Relaxed structures from a DFT study of one CO2 molecule in organosilicate glass (SiCOH) with CH2 as a quarter of its bridges (modelled as Si32C16O48H32)

They can include metastable forms, forms that only their symmetry keeps from distorting, and reference structures, such as a clean host or a free molecule. Many lattices were held, and may come from another functional. Learned potentials proposed many of the starting structures, and made any amorphous part.

A cell of the film with one added CO2 (17 C, 32 H, 50 O and 32 Si atoms), relaxed in r2SCAN+rVV10:
131
Lattice="12.0024 0.1335 0.069 0.1336 11.9619 -0.0575 0.0689 -0.0571 11.9627" pbc="T T T"
H 5.703 9.945 0.032
H 0.782 4.78 0.131
Si 3.347 9.768 0.056
O 2.332 6.624 0.336
C 5.078 9.111 0.376
O 10.369 9.973 0.445
H 7.137 11.924 0.366
O 5.104 2.842 0.524
C 3.432 6.335 0.581
C 8.139 11.658 0.725
H 8.584 0.632 0.787
O 4.547 6.081 0.818
O 2.467 9.75 1.419
Si 10.491 6.503 1.517
O 7.085 7.376 1.499
O 6.668 4.688 1.593
Si 5.709 3.419 1.883
O 11.985 5.998 1.934
Si 6.034 8.59 1.885
H 9.291 4.445 1.996
Si 10.557 9.566 1.992
O 10.324 7.984 2.153
C 9.212 5.486 2.329
Si 7.436 5.959 2.25
O 6.56 2.209 2.52
O 6.863 9.868 2.469
O 12.033 9.98 2.457
Si 8.027 11.013 2.462
Si 1.528 9.328 2.67
O 2.363 5.261 2.784
O 4.523 3.788 2.91
O 9.449 10.339 2.881
O 1.52 7.739 2.961
Si 1.046 6.188 3.051
O 5.13 8.038 3.132
H 9.472 5.502 3.397
O 7.624 0.174 3.664
H 4.323 11.647 3.708
Si 3.506 4.669 3.792
O 6.865 6.153 3.785
Si 7.112 1.694 3.958
H 8.024 3.851 4.002
O 2.02 10.096 3.99
H 9.334 2.717 4.254
Si 5.53 6.936 4.269
H 5.369 10.391 4.337
H 11.481 5.088 4.415
O 4.308 5.912 4.465
C 8.31 2.958 4.571
C 4.592 11.107 4.628
C 0.259 5.667 4.65
H 2.193 2.873 4.767
O 5.866 1.596 5.003
C 2.669 3.787 5.151
H 11.751 6.644 5.202
Si 3.078 10.215 5.196
O 5.825 7.64 5.697
O 3.433 8.721 5.735
Si 5.159 0.403 5.831
H 3.385 3.472 5.921
Si 1.318 4.816 5.913
H 9.947 5.429 6.132
H 8.257 5.929 6.099
Si 8.428 3.494 6.363
O 2.37 11.029 6.417
C 8.972 5.266 6.61
O 3.948 1.063 6.716
Si 4.668 8.237 6.67
O 0.414 3.779 6.814
O 6.387 11.747 6.824
O 1.893 6.003 6.859
O 9.586 2.5 6.964
H 11.364 12.038 7.083
H 6.155 4.075 7.165
O 1.373 1.342 7.329
H 6.431 2.33 7.276
H 9.671 11.595 7.253
Si 2.638 0.35 7.37
C 6.902 3.307 7.414
O 5.214 9.499 7.495
O 4.133 7.109 7.684
C 10.543 11.975 7.809
Si 0.754 2.692 7.972
Si 6.319 10.589 7.963
Si 2.601 6.759 8.086
O 7.764 9.886 8.086
H 11.261 6.825 8.325
Si 9.992 1.761 8.357
Si 9.077 5.868 8.387
O 8.375 7.348 8.437
O 1.795 8.11 8.484
H 11.308 5.099 8.579
O 10.215 9.261 8.715
O 3.117 11.838 8.825
O 11.402 2.482 8.859
O 1.906 3.29 8.93
C 10.843 6.021 8.953
Si 8.658 8.843 8.97
Si 10.825 10.738 9.146
Si 7.413 3.46 9.184
H 1.244 10.977 9.286
O 8.222 4.873 9.373
O 2.655 5.8 9.368
H 8.042 1.123 9.646
C 8.602 2.066 9.593
C 5.808 11.159 9.631
C 0.511 10.341 9.79
Si 1.311 8.686 9.943
O 6.075 3.495 10.138
Si 2.184 4.42 10.07
H 6.601 11.782 10.065
Si 4.187 11.938 10.054
H 5.856 10.207 10.172
O 9.826 11.312 10.338
O 4.305 1.541 10.376
H 9.032 2.204 10.595
O 0.355 7.57 10.632
Si 11.56 6.273 10.656
C 8.311 8.981 10.785
H 0.45 10.735 10.817
Si 4.781 2.968 10.941
H 12.008 3.91 10.94
O 3.502 3.96 10.902
O 2.67 8.856 10.856
C 0.635 4.667 11.024
H 7.24 8.908 10.966
H 8.744 8.087 11.256
O 3.573 11.229 11.4
Si 9.151 10.458 11.548
H 5.307 8.255 11.6
O 10.435 6.4 11.862
